Relaxed structures from a DFT study of the aqueous cleavage of the Si-Ge bond of Si(GeH3)(OH)2-GeH3 (a cluster model of SiGe) by NH2O⁻; 3 further explicit waters

They can include metastable forms and fragments. Learned potentials proposed many of the starting structures.

The reactants' complex (2 Ge, 16 H, 1 N, 6 O and 1 Si atoms, charge -1, singlet), relaxed in B3LYP-D4 in a continuum of water:
26
pbc="F F F"
O -1.521 0.656 -1.231
Si -1.014 -0.049 0.194
O 0.444 -0.719 0.068
Ge -2.707 -1.674 0.722
Ge -1 1.652 1.906
O 2.425 0.91 0.584
N 2.243 2.025 -0.291
O 0.828 -3.078 1.263
O 1.336 -1.296 -2.366
O 0.729 1.455 -2.563
H -0.778 1.042 -1.768
H 1.676 0.272 0.362
H -2.389 -2.406 2.05
H -2.83 -2.771 -0.365
H -4.117 -1.056 0.89
H -0.109 2.869 1.546
H -2.412 2.227 2.189
H -0.477 1.118 3.263
H 1.884 2.793 0.287
H 3.187 2.304 -0.572
H -0.006 -3.264 1.719
H 0.68 -2.191 0.827
H 0.972 -1.147 -1.443
H 0.705 -1.893 -2.793
H 0.98 0.518 -2.716
H 1.272 1.704 -1.76

The products' complex (2 Ge, 16 H, 1 N, 6 O and 1 Si atoms, charge -1, singlet), relaxed in B3LYP-D4 in a continuum of water:
26
pbc="F F F"
O 2.076 0.558 -1.743
Si 1.406 0.627 -0.219
O 0.814 -0.762 0.272
Ge 3.06 1.572 1.219
Ge -2.896 -0.751 1.149
O 0.243 1.867 -0.248
N -0.818 1.702 -1.213
O 0.666 -1.325 2.846
O -0.346 -2.423 -1.383
O -0.228 -0.271 -3.169
H -0.341 -1.109 -2.664
H -2.88 -0.973 -0.373
H 2.482 1.908 2.612
H 3.673 2.878 0.661
H 4.232 0.59 1.449
H -2.209 -1.936 1.849
H -4.355 -0.651 1.633
H -2.155 0.553 1.485
H -0.926 2.63 -1.633
H -0.559 0.425 -2.543
H -0.279 -1.45 3.018
H 1.463 0.203 -2.425
H 0.712 -1.102 1.867
H -1.261 -2.507 -1.075
H 0.093 -1.802 -0.716
H -1.665 1.548 -0.657

An intermediate (2 Ge, 16 H, 1 N, 6 O and 1 Si atoms, charge -1, singlet), relaxed in B3LYP-D4 in a continuum of water:
26
pbc="F F F"
O 0.208 -1.606 1.942
Si -0.245 -0.243 1.05
O -1.66 -0.384 0.114
Ge 1.087 1.777 1.021
Ge -1.591 0.741 3.037
O 0.728 -0.802 -0.339
N 0.447 -2.085 -0.919
O 1.99 -1.991 -3.222
O -1.637 0.811 -2.424
O 1.199 0.74 -2.506
H -0.208 -1.697 2.81
H -2.494 -0.241 0.584
H 2.42 1.779 0.222
H 1.454 2.196 2.47
H 0.251 2.957 0.459
H -0.906 0.639 4.443
H -3.018 0.15 3.325
H -1.895 2.274 2.938
H 0.624 -2.779 -0.185
H -0.564 -2.113 -1.094
H 1.971 -1.021 -3.305
H 1.439 -2.137 -2.401
H -0.671 0.888 -2.572
H -1.695 0.387 -1.54
H 1.089 0.221 -1.664
H 1.677 1.541 -2.244

An intermediate (2 Ge, 16 H, 1 N, 6 O and 1 Si atoms, charge -1, singlet), relaxed in B3LYP-D4 in a continuum of water:
26
pbc="F F F"
O 2.176 -0.231 -0.696
Si 1.389 0.651 0.43
O 0.247 -0.29 1.15
Ge 2.945 1.55 1.987
Ge -2.943 0.362 0.846
O 0.685 2.019 -0.23
N -0.255 1.844 -1.309
O 0.816 -2.269 -1.758
O 0.223 -3.04 0.856
O -1.273 -0.58 -2.291
H -2.038 -0.731 -1.707
H -0.73 -0.015 1.156
H 2.239 2.48 2.995
H 4.049 2.36 1.277
H 3.621 0.413 2.781
H -4.274 0.128 1.699
H -3.43 -0.526 -0.401
H -3.422 1.746 0.205
H 0.13 2.405 -2.076
H -0.865 0.253 -1.928
H 0.576 -2.702 -0.906
H 1.707 -1.006 -1.127
H 0.01 -1.747 -1.999
H 0.202 -2.073 1.05
H -0.688 -3.341 0.993
H -1.097 2.337 -0.996

A reactant or product on its own (1 Ge, 7 H, 1 N, 3 O and 1 Si atoms, singlet), relaxed in B3LYP-D4 in a continuum of water:
13
pbc="F F F"
N 2.027 -0.065 -0.456
O 1.101 -1.069 0.027
Si -0.31 -0.38 0.6
O -1.263 -1.677 0.952
O -0.075 0.428 2.01
Ge -1.208 1.171 -0.964
H 2.852 -0.17 0.143
H 2.307 -0.408 -1.379
H -1.452 -2.326 0.257
H 0.262 -0.053 2.783
H -0.959 0.666 -2.399
H -2.729 1.325 -0.761
H -0.554 2.557 -0.812
